Relaxed structures from a DFT study of PhSH adsorbed on bare Mo(110)

They can include metastable forms and reference structures, such as a clean host or a free molecule. Learned potentials proposed many of the starting structures, and made any amorphous part.

A slab (C6H6Mo64S), relaxed in r2SCAN+rVV10 with the first 32 atoms held:
77
Lattice="10.8912 0 0 -3.6304 10.2683 0 0 0 28" pbc="T T F"
Mo 0.908 1.284 5
Mo 3.63 1.284 5
Mo 6.353 1.284 5
Mo 9.076 1.284 5
Mo 0 3.851 5
Mo 2.723 3.851 5
Mo 5.446 3.851 5
Mo 8.168 3.851 5
Mo -0.908 6.418 5
Mo 1.815 6.418 5
Mo 4.538 6.418 5
Mo 7.261 6.418 5
Mo -1.815 8.985 5
Mo 0.908 8.985 5
Mo 3.63 8.985 5
Mo 6.353 8.985 5
Mo 0 0 7.223
Mo 2.723 0 7.223
Mo 5.446 0 7.223
Mo 8.168 0 7.223
Mo -0.908 2.567 7.223
Mo 1.815 2.567 7.223
Mo 4.538 2.567 7.223
Mo 7.261 2.567 7.223
Mo -1.815 5.134 7.223
Mo 0.908 5.134 7.223
Mo 3.63 5.134 7.223
Mo 6.353 5.134 7.223
Mo -2.723 7.701 7.223
Mo 0 7.701 7.223
Mo 2.723 7.701 7.223
Mo 5.446 7.701 7.223
Mo 3.629 1.286 9.433
Mo 9.056 1.276 9.436
Mo 5.453 3.854 9.43
Mo 1.813 6.437 9.438
Mo -1.824 8.979 9.43
Mo 3.63 8.988 9.449
Mo 0.898 1.271 9.456
Mo 6.343 1.288 9.463
Mo 0.004 3.847 9.465
Mo 8.168 3.847 9.459
Mo 2.732 3.862 9.457
Mo -0.905 6.417 9.46
Mo 4.537 6.418 9.469
Mo 7.256 6.418 9.457
Mo 0.899 8.995 9.458
Mo 6.346 8.986 9.465
Mo 8.149 0.005 11.586
Mo 1.82 2.564 11.622
Mo 7.279 2.577 11.587
Mo 9.937 2.591 11.63
Mo 3.672 5.138 11.58
Mo 6.354 5.137 11.588
Mo 9.021 5.175 11.604
Mo -0.043 7.692 11.578
Mo 2.687 7.713 11.607
Mo 5.442 7.703 11.594
Mo 8.156 7.699 11.587
Mo 1.849 10.226 11.606
Mo 7.243 10.259 11.578
Mo 4.54 2.575 11.682
Mo 0.865 5.176 11.676
Mo -0.917 10.254 11.67
H 2.366 6.045 12.685
S 0.446 3.482 13.511
C 4.228 0.806 13.616
C 1.774 1.011 13.771
C 1.918 2.449 13.771
C 3.227 3.053 13.812
C 2.932 0.181 13.865
H 5.097 0.185 13.891
C 4.392 2.233 13.877
H 0.805 0.605 14.071
H 3.296 4.094 14.122
H 5.283 2.599 14.372
H -0.759 9.486 14.355

A slab (C6H6Mo64S), relaxed in rev-vdW-DF2 with the first 32 atoms held:
77
Lattice="10.9054 0 0 -3.6351 10.2817 0 0 0 28.0364" pbc="T T F"
Mo 0.909 1.286 5.007
Mo 3.635 1.286 5.007
Mo 6.361 1.286 5.007
Mo 9.088 1.286 5.007
Mo 0 3.856 5.007
Mo 2.727 3.856 5.007
Mo 5.453 3.856 5.007
Mo 8.179 3.856 5.007
Mo -0.909 6.426 5.007
Mo 1.817 6.426 5.007
Mo 4.544 6.426 5.007
Mo 7.27 6.426 5.007
Mo -1.817 8.997 5.007
Mo 0.909 8.997 5.007
Mo 3.635 8.997 5.007
Mo 6.361 8.997 5.007
Mo 0 0 7.232
Mo 2.727 0 7.232
Mo 5.453 0 7.232
Mo 8.179 0 7.232
Mo -0.909 2.57 7.232
Mo 1.817 2.57 7.232
Mo 4.544 2.57 7.232
Mo 7.27 2.57 7.232
Mo -1.817 5.141 7.232
Mo 0.909 5.141 7.232
Mo 3.635 5.141 7.232
Mo 6.361 5.141 7.232
Mo -2.727 7.711 7.232
Mo 0 7.711 7.232
Mo 2.727 7.711 7.232
Mo 5.453 7.711 7.232
Mo 9.103 1.287 9.45
Mo 6.361 9.028 9.444
Mo 0.917 1.298 9.457
Mo 3.63 1.287 9.466
Mo 6.376 1.277 9.465
Mo 2.707 3.85 9.464
Mo -0.001 3.856 9.475
Mo 5.438 3.856 9.471
Mo 8.178 3.858 9.45
Mo -0.902 6.428 9.454
Mo 1.821 6.424 9.481
Mo 4.543 6.404 9.46
Mo 7.27 6.437 9.464
Mo -1.824 9.01 9.476
Mo 0.9 8.998 9.455
Mo 3.638 8.992 9.462
Mo 5.409 0.02 11.592
Mo 1.818 2.576 11.604
Mo 4.529 2.565 11.594
Mo 7.269 2.559 11.599
Mo 9.983 2.586 11.588
Mo -1.819 5.147 11.611
Mo 6.432 5.056 11.641
Mo 0.92 5.155 11.614
Mo -2.696 7.642 11.607
Mo -0.011 7.717 11.618
Mo 5.44 7.734 11.582
Mo 2.668 7.781 11.608
Mo -0.917 10.275 11.602
Mo 3.634 5.189 11.671
Mo 7.228 10.272 11.692
Mo 8.149 0.045 11.752
S 5.163 5.797 13.583
C 6.816 8.089 13.598
C 4.362 8.472 13.685
H 7.649 7.394 13.847
C 5.47 7.553 13.77
C 9.568 0.115 13.937
H 3.359 8.075 13.937
C 7.06 9.513 13.857
C 4.572 9.901 13.921
H 9.728 1.113 14.35
H 7.435 0.184 14.446
H -2.923 9.794 14.369
H 5.307 5.288 14.88

A slab (C6H6Mo64S), relaxed in vdW-DF2 with the first 32 atoms held:
77
Lattice="11.1831 0 0 -3.7277 10.5435 0 0 0 28.7504" pbc="T T F"
Mo 0.932 1.318 5.134
Mo 3.727 1.318 5.134
Mo 6.523 1.318 5.134
Mo 9.319 1.318 5.134
Mo 0 3.954 5.134
Mo 2.796 3.954 5.134
Mo 5.592 3.954 5.134
Mo 8.387 3.954 5.134
Mo -0.932 6.59 5.134
Mo 1.864 6.59 5.134
Mo 4.66 6.59 5.134
Mo 7.456 6.59 5.134
Mo -1.864 9.226 5.134
Mo 0.932 9.226 5.134
Mo 3.727 9.226 5.134
Mo 6.523 9.226 5.134
Mo 0 0 7.417
Mo 2.796 0 7.417
Mo 5.592 0 7.417
Mo 8.387 0 7.417
Mo -0.932 2.636 7.417
Mo 1.864 2.636 7.417
Mo 4.66 2.636 7.417
Mo 7.456 2.636 7.417
Mo -1.864 5.272 7.417
Mo 0.932 5.272 7.417
Mo 3.727 5.272 7.417
Mo 6.523 5.272 7.417
Mo -2.796 7.907 7.417
Mo 0 7.907 7.417
Mo 2.796 7.907 7.417
Mo 5.592 7.907 7.417
Mo 0.938 1.326 9.702
Mo 3.727 1.322 9.708
Mo 6.543 1.304 9.714
Mo 9.332 1.316 9.713
Mo 5.594 3.945 9.705
Mo -0.007 3.953 9.716
Mo 2.789 3.955 9.721
Mo 8.367 3.965 9.709
Mo -0.926 6.588 9.688
Mo 1.861 6.598 9.709
Mo 4.671 6.566 9.707
Mo 7.445 6.593 9.718
Mo -1.872 9.236 9.712
Mo 0.927 9.227 9.694
Mo 3.734 9.222 9.707
Mo 6.514 9.248 9.701
Mo 2.811 0.017 11.885
Mo 1.864 2.629 11.899
Mo 4.652 2.634 11.899
Mo -0.934 2.663 11.882
Mo 7.445 2.657 11.897
Mo 3.698 5.243 11.872
Mo 0.918 5.28 11.904
Mo 9.31 5.29 11.9
Mo -2.714 7.883 11.877
Mo -0.006 7.908 11.9
Mo 2.755 7.912 11.879
Mo 5.55 7.934 11.899
Mo 1.848 10.537 11.884
Mo 11.162 0.005 11.995
Mo 6.567 5.248 12.012
Mo 8.341 0.038 12.064
C 7.264 8.604 14.019
C 5.967 7.942 14.195
H 8.151 8.005 14.255
C 4.795 8.737 14.333
C 7.365 10.029 14.321
C 9.91 0.257 14.432
S 5.879 6.139 14.432
C 4.877 10.185 14.385
H 3.864 8.263 14.62
H -2.882 10.422 14.695
H 7.766 0.179 14.81
H 9.981 1.285 14.764
H 6.905 6.024 15.336

A slab (C6H6Mo64S), relaxed in rev-vdW-DF2 with the first 32 atoms held:
77
Lattice="10.9054 0 0 -3.6351 10.2817 0 0 0 28.0364" pbc="T T F"
Mo 0.909 1.286 5.007
Mo 3.635 1.286 5.007
Mo 6.361 1.286 5.007
Mo 9.088 1.286 5.007
Mo 0 3.856 5.007
Mo 2.727 3.856 5.007
Mo 5.453 3.856 5.007
Mo 8.179 3.856 5.007
Mo -0.909 6.426 5.007
Mo 1.817 6.426 5.007
Mo 4.544 6.426 5.007
Mo 7.27 6.426 5.007
Mo -1.817 8.997 5.007
Mo 0.909 8.997 5.007
Mo 3.635 8.997 5.007
Mo 6.361 8.997 5.007
Mo 0 0 7.232
Mo 2.727 0 7.232
Mo 5.453 0 7.232
Mo 8.179 0 7.232
Mo -0.909 2.57 7.232
Mo 1.817 2.57 7.232
Mo 4.544 2.57 7.232
Mo 7.27 2.57 7.232
Mo -1.817 5.141 7.232
Mo 0.909 5.141 7.232
Mo 3.635 5.141 7.232
Mo 6.361 5.141 7.232
Mo -2.727 7.711 7.232
Mo 0 7.711 7.232
Mo 2.727 7.711 7.232
Mo 5.453 7.711 7.232
Mo 3.634 1.288 9.445
Mo 9.069 1.278 9.446
Mo 5.461 3.859 9.443
Mo 1.815 6.445 9.449
Mo -1.825 8.992 9.443
Mo 0.9 1.274 9.467
Mo 6.352 1.29 9.474
Mo 0.006 3.852 9.474
Mo 2.735 3.867 9.467
Mo 8.179 3.851 9.47
Mo -0.905 6.426 9.471
Mo 4.544 6.426 9.479
Mo 7.266 6.427 9.468
Mo 0.9 9.007 9.469
Mo 3.636 9 9.458
Mo 6.355 8.998 9.476
Mo 8.161 0.006 11.601
Mo 1.828 2.565 11.627
Mo 7.291 2.583 11.603
Mo 9.954 2.596 11.645
Mo 3.68 5.145 11.592
Mo 6.366 5.145 11.606
Mo 9.034 5.181 11.616
Mo -0.041 7.7 11.595
Mo 2.69 7.725 11.621
Mo 5.449 7.714 11.606
Mo 8.168 7.709 11.605
Mo 1.855 10.241 11.618
Mo 7.249 10.271 11.59
Mo 4.551 2.579 11.689
Mo 0.867 5.181 11.69
Mo -0.917 10.267 11.681
H 2.376 6.052 12.709
S 0.456 3.483 13.535
C 4.258 0.801 13.637
C 1.798 1.003 13.807
C 1.942 2.445 13.784
C 3.253 3.054 13.834
C 2.96 0.174 13.89
H 5.137 0.176 13.911
C 4.421 2.232 13.895
H 0.824 0.593 14.112
H 3.321 4.103 14.145
H 5.323 2.603 14.386
H -0.732 9.479 14.374

A slab (C6H6Mo64S), relaxed in vdW-DF2 with the first 32 atoms held:
77
Lattice="11.1831 0 0 -3.7277 10.5435 0 0 0 28.7504" pbc="T T F"
Mo 0.932 1.318 5.134
Mo 3.727 1.318 5.134
Mo 6.523 1.318 5.134
Mo 9.319 1.318 5.134
Mo 0 3.954 5.134
Mo 2.796 3.954 5.134
Mo 5.592 3.954 5.134
Mo 8.387 3.954 5.134
Mo -0.932 6.59 5.134
Mo 1.864 6.59 5.134
Mo 4.66 6.59 5.134
Mo 7.456 6.59 5.134
Mo -1.864 9.226 5.134
Mo 0.932 9.226 5.134
Mo 3.727 9.226 5.134
Mo 6.523 9.226 5.134
Mo 0 0 7.417
Mo 2.796 0 7.417
Mo 5.592 0 7.417
Mo 8.387 0 7.417
Mo -0.932 2.636 7.417
Mo 1.864 2.636 7.417
Mo 4.66 2.636 7.417
Mo 7.456 2.636 7.417
Mo -1.864 5.272 7.417
Mo 0.932 5.272 7.417
Mo 3.727 5.272 7.417
Mo 6.523 5.272 7.417
Mo -2.796 7.907 7.417
Mo 0 7.907 7.417
Mo 2.796 7.907 7.417
Mo 5.592 7.907 7.417
Mo 0.927 1.306 9.715
Mo 3.726 1.32 9.7
Mo 6.513 1.323 9.717
Mo 9.301 1.315 9.689
Mo 8.391 3.946 9.713
Mo 0.005 3.951 9.726
Mo 2.807 3.962 9.717
Mo 5.603 3.95 9.686
Mo -0.926 6.588 9.713
Mo 1.859 6.606 9.695
Mo 4.66 6.59 9.721
Mo 7.451 6.59 9.709
Mo -1.865 9.22 9.687
Mo 0.923 9.237 9.713
Mo 3.725 9.23 9.703
Mo 6.516 9.227 9.718
Mo 8.366 0.003 11.9
Mo 1.874 2.63 11.901
Mo 7.487 2.648 11.891
Mo 3.791 5.286 11.871
Mo 6.53 5.282 11.902
Mo 9.272 5.31 11.904
Mo -0.045 7.892 11.883
Mo 2.757 7.926 11.921
Mo 5.59 7.911 11.902
Mo 8.373 7.896 11.903
Mo 1.902 10.501 11.907
Mo 7.42 10.516 11.864
Mo 4.672 2.654 11.995
Mo 10.21 2.657 11.956
Mo 0.885 5.315 11.999
Mo -0.947 10.519 11.989
H 2.479 6.199 12.997
S 0.529 3.522 13.945
C 4.368 0.837 14.209
C 2.032 2.477 14.156
C 1.902 1.039 14.28
C 3.339 3.086 14.292
C 3.062 0.225 14.358
C 4.501 2.272 14.362
H 5.234 0.227 14.46
H 0.934 0.622 14.536
H 3.403 4.136 14.55
H 5.424 2.687 14.744
H -0.744 9.756 14.732
